Relaxed structures from a DFT study of an N dangling bond (backed by two Si) near the interface of Si3N4 on Si(001)

They can include metastable forms and reference structures, such as a clean host or a free molecule. Learned potentials proposed many of the starting structures, and made any amorphous part.

A reaction's end (H19N72Si163, net moment 1 μB), relaxed in r2SCAN:
254
Lattice="11.5491 0 0 0 11.5491 0 0.5542 0.4135 28.1478" pbc="T T T"
N 6.865 3.536 0.036
Si 6.562 8.958 0.024
N 11.415 5.018 0.1
N 6.562 10.647 0.124
H 0.092 5.996 0.239
N 4.033 3.929 0.462
N 4.156 0.231 0.571
Si 9.718 0.451 0.788
Si 9.931 4.552 0.973
Si 9.719 8.472 0.957
Si 2.476 3.453 1.131
Si 5.634 3.801 1.207
Si 2.549 11.523 1.227
Si 2.815 7.725 1.325
Si 5.645 11.419 1.403
Si 5.213 7.842 1.537
Si 9.965 2.364 2.222
Si 2.125 5.663 2.342
Si 9.771 6.39 2.376
Si 5.88 5.813 2.502
Si 9.633 10.197 2.489
Si 5.99 1.921 2.575
Si 2.163 9.637 2.575
Si 2.265 1.807 2.705
Si 5.714 9.68 2.926
Si 8.034 2.161 3.725
Si 0.185 6.054 3.698
Si 0.201 2.145 3.789
Si 7.872 6.05 3.765
Si 0.098 9.883 3.767
Si 3.965 5.772 3.887
Si 7.82 9.851 3.951
Si 4.145 1.931 4.052
Si 3.838 9.739 4.218
Si 0.181 4.109 5.114
Si 7.928 4.08 5.117
Si 0.166 7.925 5.145
Si 0.164 0.223 5.199
Si 7.893 0.271 5.228
Si 7.851 7.885 5.24
Si 4.046 3.928 5.303
Si 3.952 7.699 5.319
Si 4.004 0.123 5.496
Si 9.827 4.059 6.519
Si 9.807 0.18 6.603
Si 2.063 4.03 6.565
Si 6.021 4.03 6.562
Si 5.931 7.84 6.601
Si 2.021 7.851 6.613
Si 9.806 7.861 6.553
Si 2.012 0.203 6.691
Si 6.012 0.186 6.686
Si 9.811 2.15 7.921
Si 9.812 5.95 7.938
Si 5.977 2.145 7.982
Si 2.039 2.153 7.989
Si 2.057 5.933 7.96
Si 5.967 5.93 7.961
Si 2.069 9.77 7.977
Si 5.973 9.756 7.977
Si 9.806 9.77 7.954
Si 7.909 2.149 9.32
Si 4.01 2.154 9.297
Si 7.888 5.949 9.315
Si 11.711 5.935 9.337
Si 4.01 5.958 9.287
Si 7.885 9.738 9.343
Si 4.02 9.773 9.307
Si 11.687 2.151 9.351
Si 11.716 9.745 9.353
Si 4.019 0.183 10.595
Si 7.892 0.182 10.606
Si 11.721 0.175 10.627
Si 4 4.07 10.681
Si 7.88 4.064 10.717
Si 11.718 4.062 10.741
Si 4.017 7.846 10.7
Si 7.874 7.819 10.743
Si 11.732 7.82 10.748
Si 5.95 0.221 11.926
Si 2.108 0.202 11.961
Si 5.916 4.086 12.045
Si 9.803 11.671 11.967
Si 2.113 4.081 12.095
Si 9.8 4.074 12.093
Si 2.124 7.827 12.125
Si 5.919 7.825 12.103
Si 9.802 7.781 12.109
Si 2.15 2.105 13.349
Si 5.881 2.125 13.313
Si 9.811 2.059 13.265
Si 2.083 9.852 13.334
Si 5.983 9.865 13.278
Si 9.807 9.758 13.352
Si 2.145 5.929 13.604
Si 5.885 5.91 13.564
Si 9.807 5.918 13.596
Si 7.855 2.022 14.528
Si 11.736 2.027 14.595
Si 4.056 10.014 14.584
Si 7.873 9.73 14.676
Si 11.718 9.773 14.719
Si 4.024 2.204 14.796
Si 7.815 5.844 14.925
Si 11.769 5.922 14.992
Si 4.029 5.914 15.123
Si 7.873 11.714 15.91
Si 4.134 8.203 15.976
Si 11.647 11.727 16.015
Si 4.024 0.286 16.119
Si 7.87 3.74 16.076
Si 11.723 3.792 16.102
Si 7.789 7.864 16.151
Si 11.852 7.976 16.252
Si 4.003 3.805 16.595
H 9.623 9.784 17.126
Si 9.697 0.68 17.289
Si 9.8 3.159 17.289
Si 9.756 8.299 17.323
Si 2.383 8.675 17.408
Si 6.049 11.701 17.383
Si 2.001 11.79 17.409
Si 5.918 8.52 17.472
Si 6.186 3.221 17.656
Si 1.811 3.313 17.749
N 6.075 10.134 18.155
N 2.119 10.248 18.253
N 6.316 1.54 18.432
N 1.617 1.637 18.479
N 2.798 7.428 18.545
N 5.662 7.386 18.74
N 9.808 3.994 18.868
N 6.656 4.32 18.933
N 1.341 4.524 18.946
H 11.617 7.209 18.91
H 6.673 10.091 18.987
H 6.48 6.899 19.092
N 4.027 5.087 19.438
Si 4.209 6.812 19.426
N 11.155 9.887 19.442
Si 9.943 11.149 19.411
Si 1.39 7.344 19.553
Si 9.842 8.716 19.632
Si 8.223 4.077 19.678
Si 11.334 4.253 19.761
Si 1.268 10.146 19.804
Si 0.775 1.369 20.062
N 8.772 10.081 20.123
N 10.664 0.866 20.241
Si 6.408 1.69 20.206
Si 5.389 4.293 20.239
Si 2.487 4.887 20.278
H 10.04 1.643 20.436
N 7.795 2.638 20.628
N 5.045 2.651 20.612
N 1.694 8.741 20.558
N 0.484 2.922 20.657
N 1.771 6.339 20.821
N 1.595 11.539 20.808
H 3.986 10.193 20.898
N 9.304 7.767 20.991
N 8.418 5.065 21.066
N 4.21 7.147 21.196
N 10.972 5.084 21.264
H 6.04 8.504 21.38
N 6.003 0.585 21.514
Si 2.634 7.701 21.54
Si 8.33 9.214 21.583
N 6.604 9.313 21.635
N 5.819 4.958 21.703
Si 9.599 6.148 21.681
N 3.039 4.356 21.821
N 3.986 10.4 21.897
Si 11.223 3.496 22.042
Si 8.204 3.652 22.008
Si 4.87 1.82 22.125
Si 4.4 5.62 22.2
H 6.833 6.663 22.188
Si 2.654 11.476 22.235
Si 5.695 10.609 22.272
N 3.162 1.569 22.377
N 9.736 2.832 22.373
H 11.613 8.802 22.5
H 7.026 7.224 22.643
Si 2.48 3.101 22.831
H 11.019 11.571 22.797
N 11.321 7.997 23.044
N 2.428 8.073 23.119
N 0.792 3.019 23.213
N 8.953 9.531 23.227
N 9.341 6.403 23.437
N 7.969 3.826 23.744
N 5.433 2.043 23.799
Si 9.83 8.082 23.82
N 2.092 10.834 23.81
N 10.884 11.518 23.806
N 8.217 0.95 23.852
Si 9.087 2.435 23.889
N 4.241 5.939 23.911
Si 1.111 7.428 23.921
N 6.038 10.834 24.001
N 1.357 5.787 24.087
Si 9.216 11.082 24.164
H 4.435 7.908 24.264
Si 2.674 9.244 24.314
Si 6.579 0.894 24.426
N 3.064 3.524 24.375
H 0.595 5.27 24.512
Si 8.407 5.337 24.49
Si 2.837 5.206 24.719
N 4.305 8.816 24.706
Si 11.965 2.735 24.834
Si 0.792 11.533 24.767
N 7.064 6.298 24.935
Si 4.46 2.8 25.049
Si 5.512 5.633 25.013
N 10.256 2.51 25.073
N 1.41 8.428 25.326
Si 5.554 9.778 25.279
N 1.278 1.479 25.534
N 10.101 8.397 25.554
N 5.24 4.131 25.792
N 8.808 10.839 25.85
N 11.94 4.074 25.902
N 9.127 4.9 26.031
N 11.884 10.708 26.144
N 6.577 1.015 26.182
Si 10.301 3.72 26.25
N 3.921 1.729 26.303
N 6.988 8.839 26.297
Si 11.667 9.028 26.252
Si 8.824 9.226 26.346
N 2.813 5.334 26.475
Si 6.769 7.07 26.468
N 4.761 10.578 26.534
N 5.194 6.513 26.584
Si 2.303 1.715 26.923
Si 5.037 0.64 26.987
H 4.032 10.043 26.986
Si 8.002 11.942 27.015
Si 1.42 4.572 27.142
Si 4.438 5.057 27.058
H 10.256 3.266 27.642
Si 8.586 5.092 27.687
N 7.786 6.587 27.73
Si 12.003 11.067 27.816
N 9.036 1.323 27.904
N 2.055 3.177 27.934
H 2.981 8.32 28.045
N 11.613 9.241 28.029
N 2.037 11.883 27.993
H 7.745 2.979 28.11
H 8.387 7.316 28.101
N 8.849 9.011 28.063

A reaction's end (H19N72Si163, net moment 1 μB), relaxed in r2SCAN:
254
Lattice="11.5491 0 0 0 11.5491 0 0.5542 0.4135 28.1478" pbc="T T T"
N 6.866 3.532 0.019
Si 6.562 8.954 0.006
N 11.415 5.014 0.082
N 6.562 10.643 0.106
H 0.093 5.992 0.222
N 4.033 3.926 0.444
N 4.156 0.228 0.552
Si 9.718 0.447 0.77
Si 9.72 8.468 0.939
Si 9.931 4.548 0.955
Si 2.477 3.448 1.113
Si 5.634 3.798 1.189
Si 2.549 11.519 1.209
Si 2.815 7.722 1.306
Si 5.646 11.415 1.385
Si 5.213 7.838 1.519
Si 9.966 2.36 2.204
Si 2.126 5.659 2.325
Si 9.771 6.386 2.358
Si 5.88 5.809 2.485
Si 9.633 10.194 2.471
Si 5.991 1.917 2.557
Si 2.163 9.633 2.557
Si 2.265 1.804 2.687
Si 5.714 9.676 2.908
Si 8.034 2.158 3.707
Si 7.872 6.046 3.747
Si 0.186 6.05 3.68
Si 0.099 9.879 3.749
Si 0.202 2.141 3.771
Si 3.966 5.768 3.869
Si 7.821 9.848 3.933
Si 4.146 1.927 4.034
Si 3.839 9.736 4.2
Si 0.181 4.106 5.096
Si 7.928 4.076 5.099
Si 0.167 7.921 5.127
Si 0.165 0.219 5.181
Si 7.894 0.267 5.21
Si 7.852 7.881 5.222
Si 4.046 3.924 5.285
Si 3.953 7.696 5.301
Si 4.005 0.119 5.478
Si 2.064 4.027 6.547
Si 6.022 4.026 6.544
Si 9.828 4.055 6.501
Si 9.807 7.857 6.535
Si 9.808 0.176 6.585
Si 2.022 7.847 6.595
Si 5.932 7.836 6.583
Si 2.013 0.2 6.673
Si 6.013 0.182 6.668
Si 9.812 2.146 7.903
Si 2.057 5.929 7.942
Si 5.968 5.926 7.943
Si 9.813 5.947 7.92
Si 9.807 9.766 7.936
Si 2.04 2.149 7.971
Si 5.978 2.141 7.965
Si 2.07 9.766 7.96
Si 5.974 9.752 7.959
Si 7.91 2.145 9.302
Si 11.688 2.147 9.333
Si 4.01 2.151 9.279
Si 7.89 5.945 9.297
Si 11.712 5.931 9.319
Si 4.011 5.954 9.269
Si 7.886 9.735 9.325
Si 11.717 9.741 9.335
Si 4.021 9.769 9.289
Si 4.02 0.18 10.577
Si 7.893 0.178 10.588
Si 11.722 0.172 10.609
Si 4.001 4.066 10.663
Si 7.881 4.06 10.699
Si 11.718 4.058 10.723
Si 4.018 7.842 10.682
Si 7.875 7.815 10.725
Si 11.733 7.816 10.73
Si 2.109 0.198 11.943
Si 5.951 0.217 11.908
Si 9.804 11.667 11.949
Si 5.917 4.082 12.027
Si 2.114 4.078 12.077
Si 9.8 4.07 12.075
Si 2.125 7.824 12.107
Si 5.92 7.821 12.085
Si 9.803 7.778 12.091
Si 9.812 2.055 13.248
Si 2.15 2.101 13.33
Si 5.882 2.121 13.294
Si 2.084 9.848 13.316
Si 9.809 9.754 13.334
Si 5.984 9.861 13.26
Si 5.886 5.907 13.546
Si 2.146 5.925 13.586
Si 9.807 5.915 13.578
Si 7.855 2.018 14.51
Si 11.736 2.024 14.577
Si 4.057 10.01 14.566
Si 7.874 9.726 14.658
Si 11.719 9.769 14.701
Si 4.025 2.2 14.777
Si 7.816 5.841 14.907
Si 11.77 5.919 14.974
Si 4.03 5.91 15.104
Si 7.874 11.71 15.893
Si 4.134 8.199 15.957
Si 11.648 11.723 15.997
Si 4.024 0.283 16.1
Si 7.871 3.736 16.058
Si 11.724 3.788 16.084
Si 7.79 7.861 16.133
Si 11.853 7.973 16.234
Si 4.003 3.802 16.576
H 9.624 9.781 17.108
Si 9.697 0.676 17.271
Si 9.801 3.155 17.271
Si 9.757 8.295 17.305
Si 2.384 8.672 17.39
Si 6.049 11.698 17.366
Si 2.002 11.787 17.391
Si 5.919 8.517 17.454
Si 6.186 3.218 17.638
Si 1.812 3.31 17.731
N 6.074 10.131 18.137
N 2.12 10.245 18.235
N 6.315 1.537 18.414
N 1.618 1.634 18.461
N 2.798 7.424 18.527
N 5.662 7.383 18.722
N 9.808 3.991 18.85
N 6.656 4.316 18.916
N 1.341 4.521 18.927
H 11.617 7.206 18.893
H 6.664 10.087 18.975
H 6.479 6.894 19.073
N 4.027 5.085 19.42
Si 4.21 6.81 19.408
N 11.156 9.884 19.424
Si 9.943 11.146 19.393
Si 1.39 7.341 19.535
Si 9.842 8.713 19.615
Si 8.223 4.073 19.66
Si 11.334 4.25 19.743
Si 1.268 10.143 19.786
Si 0.776 1.366 20.044
N 8.773 10.079 20.106
N 10.665 0.863 20.223
Si 6.408 1.688 20.188
Si 5.389 4.291 20.221
Si 2.487 4.885 20.26
H 10.04 1.64 20.419
N 1.694 8.738 20.54
N 5.045 2.648 20.594
N 7.795 2.634 20.609
N 0.485 2.919 20.64
N 1.772 6.336 20.803
N 1.595 11.536 20.79
H 3.985 10.189 20.881
N 8.418 5.061 21.048
N 9.304 7.764 20.972
N 10.972 5.08 21.246
N 4.21 7.144 21.178
H 6.039 8.499 21.367
N 6.003 0.582 21.496
Si 2.634 7.698 21.522
Si 8.33 9.21 21.564
N 6.604 9.311 21.614
N 5.819 4.956 21.685
Si 9.599 6.144 21.662
N 3.039 4.352 21.803
N 3.986 10.397 21.88
Si 11.223 3.493 22.024
Si 8.205 3.649 21.99
Si 4.87 1.817 22.107
Si 4.399 5.617 22.182
H 6.832 6.662 22.169
Si 2.654 11.473 22.217
Si 5.695 10.606 22.253
N 3.162 1.566 22.359
N 9.737 2.828 22.355
H 11.613 8.798 22.482
H 7.026 7.222 22.625
Si 2.48 3.098 22.813
H 11.019 11.567 22.779
N 11.321 7.994 23.026
N 2.428 8.07 23.102
N 0.792 3.016 23.195
N 8.952 9.527 23.209
N 9.341 6.399 23.419
N 7.97 3.822 23.725
N 8.216 0.947 23.833
N 5.433 2.04 23.781
Si 9.829 8.079 23.802
N 2.092 10.831 23.792
N 10.884 11.514 23.788
Si 9.087 2.431 23.87
N 4.24 5.935 23.893
Si 1.111 7.425 23.903
N 6.038 10.831 23.983
N 1.357 5.784 24.069
Si 9.216 11.079 24.145
H 4.435 7.906 24.245
Si 2.674 9.241 24.296
Si 6.579 0.89 24.407
N 3.064 3.521 24.357
H 0.594 5.267 24.493
Si 8.407 5.334 24.472
Si 2.837 5.203 24.702
N 4.305 8.813 24.688
Si 0.792 11.53 24.749
Si 11.965 2.731 24.816
N 7.064 6.294 24.916
Si 4.46 2.797 25.031
Si 5.511 5.629 24.995
N 10.256 2.506 25.055
N 1.41 8.425 25.308
Si 5.554 9.774 25.261
N 1.278 1.476 25.516
N 10.101 8.393 25.535
N 5.24 4.127 25.774
N 8.808 10.835 25.831
N 11.939 4.07 25.884
N 9.127 4.896 26.013
N 11.884 10.705 26.126
N 6.577 1.012 26.164
Si 10.3 3.716 26.231
Si 11.666 9.025 26.234
N 3.921 1.725 26.285
N 6.988 8.836 26.279
Si 8.824 9.222 26.328
Si 6.769 7.066 26.45
N 2.813 5.33 26.457
N 4.761 10.574 26.516
N 5.194 6.51 26.566
Si 2.304 1.711 26.905
Si 5.037 0.637 26.969
Si 4.438 5.053 27.04
H 4.032 10.039 26.968
Si 8.002 11.938 26.996
Si 1.42 4.568 27.124
H 10.254 3.262 27.624
Si 8.587 5.088 27.668
N 7.787 6.584 27.711
Si 12.003 11.064 27.798
N 9.036 1.319 27.886
N 2.055 3.173 27.916
H 2.982 8.317 28.026
N 8.849 9.008 28.045
N 11.614 9.238 28.011
N 2.037 11.88 27.975
H 7.747 2.976 28.093
H 8.388 7.313 28.082

A reaction's end (H19N72Si163, net moment 1 μB), relaxed in r2SCAN:
254
Lattice="11.5491 0 0 0 11.5491 0 0.5542 0.4135 28.1478" pbc="T T T"
N 6.854 3.525 0.028
Si 6.553 8.945 0.042
N 11.395 5.024 0.09
N 6.548 10.634 0.124
H 0.103 5.988 0.272
N 4.031 3.931 0.462
N 4.15 0.22 0.572
Si 9.707 0.456 0.798
Si 9.916 4.554 0.976
Si 9.713 8.464 0.973
Si 2.473 3.456 1.142
Si 5.633 3.794 1.212
Si 2.542 11.516 1.236
Si 2.807 7.721 1.324
Si 5.638 11.411 1.412
Si 5.202 7.829 1.542
Si 9.962 2.366 2.216
Si 2.118 5.659 2.341
Si 9.764 6.385 2.373
Si 5.878 5.804 2.505
Si 9.626 10.202 2.483
Si 5.986 1.913 2.575
Si 2.157 9.633 2.574
Si 2.261 1.802 2.703
Si 5.71 9.672 2.927
Si 8.03 2.157 3.722
Si 0.178 6.051 3.699
Si 0.195 2.143 3.787
Si 7.867 6.045 3.768
Si 0.094 9.878 3.766
Si 3.96 5.767 3.884
Si 7.819 9.843 3.95
Si 4.14 1.925 4.053
Si 3.834 9.728 4.218
Si 0.178 4.104 5.108
Si 7.925 4.074 5.113
Si 0.162 7.921 5.139
Si 0.16 0.218 5.191
Si 7.889 0.264 5.222
Si 7.848 7.881 5.238
Si 4.042 3.923 5.297
Si 3.944 7.694 5.316
Si 4 0.116 5.49
Si 9.823 4.054 6.513
Si 9.805 0.173 6.597
Si 2.058 4.026 6.559
Si 6.016 4.027 6.555
Si 2.016 7.84 6.611
Si 5.926 7.832 6.596
Si 9.805 7.853 6.551
Si 2.008 0.196 6.684
Si 6.009 0.179 6.679
Si 9.809 2.145 7.912
Si 9.809 5.943 7.934
Si 9.803 9.762 7.948
Si 2.037 2.147 7.98
Si 5.977 2.14 7.971
Si 2.05 5.926 7.956
Si 5.964 5.925 7.955
Si 5.969 9.749 7.969
Si 2.064 9.761 7.971
Si 4.009 2.146 9.283
Si 7.907 2.143 9.31
Si 11.685 2.144 9.343
Si 4.005 5.949 9.282
Si 7.884 5.941 9.309
Si 11.709 5.925 9.334
Si 7.881 9.733 9.335
Si 11.714 9.739 9.348
Si 4.017 9.768 9.3
Si 4.02 0.18 10.586
Si 7.891 0.177 10.597
Si 11.716 0.17 10.62
Si 4 4.057 10.669
Si 7.879 4.058 10.71
Si 11.717 4.052 10.737
Si 4.014 7.84 10.693
Si 7.871 7.812 10.735
Si 11.726 7.811 10.742
Si 2.108 0.2 11.947
Si 5.95 0.216 11.917
Si 5.912 4.074 12.036
Si 9.799 11.665 11.96
Si 2.117 4.063 12.086
Si 9.797 4.061 12.083
Si 2.119 7.824 12.115
Si 5.917 7.822 12.094
Si 9.796 7.776 12.102
Si 5.878 2.118 13.31
Si 9.801 2.05 13.261
Si 9.799 9.752 13.347
Si 2.081 9.854 13.319
Si 5.978 9.863 13.272
Si 2.142 2.091 13.352
Si 5.881 5.903 13.549
Si 2.157 5.915 13.582
Si 9.807 5.907 13.583
Si 7.85 2.01 14.525
Si 11.719 2.01 14.591
Si 4.05 10.014 14.571
Si 7.867 9.73 14.671
Si 11.715 9.782 14.702
Si 4.022 2.183 14.79
Si 7.812 5.83 14.903
Si 11.781 5.9 14.957
Si 4.033 5.923 15.112
Si 7.844 11.71 15.921
Si 4.153 8.219 15.977
Si 11.628 11.718 16.029
Si 4.01 0.269 16.128
Si 7.866 3.734 16.072
Si 11.718 3.78 16.09
Si 7.789 7.847 16.129
Si 0.389 7.956 16.178
Si 3.998 3.801 16.567
Si 9.816 8.231 17.227
H 9.646 9.719 17.164
Si 9.663 0.674 17.296
Si 9.794 3.15 17.28
Si 2.385 8.68 17.392
Si 6.027 11.693 17.39
Si 1.983 11.783 17.398
Si 5.941 8.519 17.472
Si 6.172 3.212 17.641
Si 1.813 3.309 17.723
N 6.08 10.125 18.186
N 2.077 10.238 18.253
N 6.281 1.543 18.454
N 1.637 1.643 18.477
N 2.781 7.438 18.548
H 8.545 8.395 18.606
N 5.665 7.365 18.742
H 6.39 6.656 18.817
N 9.808 3.993 18.87
N 6.653 4.33 18.941
N 1.34 4.527 18.926
H 11.584 7.174 18.851
H 6.78 10.099 18.936
N 4.021 5.097 19.432
Si 4.183 6.832 19.406
N 11.064 9.876 19.416
Si 9.897 11.183 19.44
Si 1.344 7.319 19.515
Si 8.229 4.063 19.668
Si 9.711 8.752 19.653
Si 11.335 4.256 19.753
Si 1.193 10.133 19.777
Si 0.794 1.378 20.043
N 10.683 0.898 20.211
Si 6.418 1.68 20.216
Si 5.372 4.3 20.186
Si 2.472 4.888 20.256
N 8.747 10.169 20.261
H 10.063 1.678 20.402
N 1.594 8.721 20.536
N 7.828 2.614 20.61
N 5.109 2.703 20.697
N 0.52 2.938 20.656
N 1.739 6.326 20.802
N 1.568 11.521 20.796
H 3.994 10.245 20.865
N 9.263 7.775 21.019
N 8.391 5.046 21.084
H 6.111 8.619 21.099
N 4.144 7.177 21.18
N 10.947 5.072 21.265
N 5.985 0.555 21.502
Si 2.558 7.723 21.516
H 6.519 5.795 21.603
N 5.778 5.108 21.662
Si 9.587 6.155 21.687
Si 8.327 9.233 21.666
N 3.091 4.375 21.808
N 6.601 9.205 21.774
N 3.974 10.392 21.876
Si 11.25 3.491 22.04
Si 8.301 3.584 21.99
Si 4.879 1.791 22.149
Si 4.28 5.708 22.208
Si 2.638 11.467 22.217
N 3.161 1.571 22.347
Si 5.683 10.57 22.296
N 9.787 2.773 22.376
H 11.576 8.763 22.496
Si 2.502 3.106 22.828
H 11.013 11.565 22.804
N 11.295 7.967 23.057
N 2.4 8.079 23.104
N 0.818 3.039 23.214
N 8.947 9.525 23.286
N 9.287 6.405 23.426
N 7.989 3.798 23.702
N 5.434 2.03 23.809
N 2.091 10.836 23.799
N 10.886 11.516 23.815
N 8.22 0.935 23.861
Si 9.105 2.405 23.898
N 4.213 5.946 23.914
Si 1.099 7.427 23.931
Si 9.813 8.069 23.854
N 6.039 10.826 24.004
N 1.353 5.784 24.085
H 4.434 7.92 24.231
Si 9.226 11.076 24.198
Si 2.664 9.244 24.308
Si 6.582 0.88 24.443
N 3.077 3.524 24.369
H 0.59 5.27 24.517
Si 8.384 5.314 24.479
Si 2.82 5.198 24.741
N 4.298 8.82 24.683
Si 11.982 2.739 24.836
Si 0.797 11.534 24.773
N 7.038 6.292 24.885
Si 5.488 5.637 25.016
N 10.275 2.504 25.068
Si 4.461 2.791 25.064
N 1.406 8.428 25.325
Si 5.551 9.766 25.285
N 1.29 1.48 25.53
N 10.1 8.383 25.574
N 5.232 4.134 25.788
N 11.941 4.081 25.898
N 8.813 10.835 25.873
N 9.106 4.872 26.011
N 11.89 10.706 26.147
N 6.573 1.004 26.188
Si 10.302 3.715 26.248
N 3.921 1.726 26.311
N 6.981 8.835 26.283
Si 11.667 9.028 26.268
Si 6.764 7.07 26.443
Si 8.82 9.219 26.363
N 2.808 5.333 26.482
N 4.743 10.572 26.522
N 5.187 6.516 26.568
Si 2.302 1.712 26.937
Si 5.032 0.628 26.998
H 4.034 10.03 26.998
Si 7.997 11.936 27.037
Si 4.436 5.058 27.068
Si 1.411 4.571 27.156
H 10.263 3.25 27.632
Si 8.577 5.076 27.679
N 7.787 6.577 27.687
Si 11.994 11.073 27.824
N 9.024 1.331 27.907
N 2.051 3.177 27.935
H 2.977 8.319 28.042
N 11.602 9.245 28.034
N 2.033 11.88 27.994
H 7.75 2.971 28.124
H 8.377 7.306 28.077
N 8.836 8.995 28.073
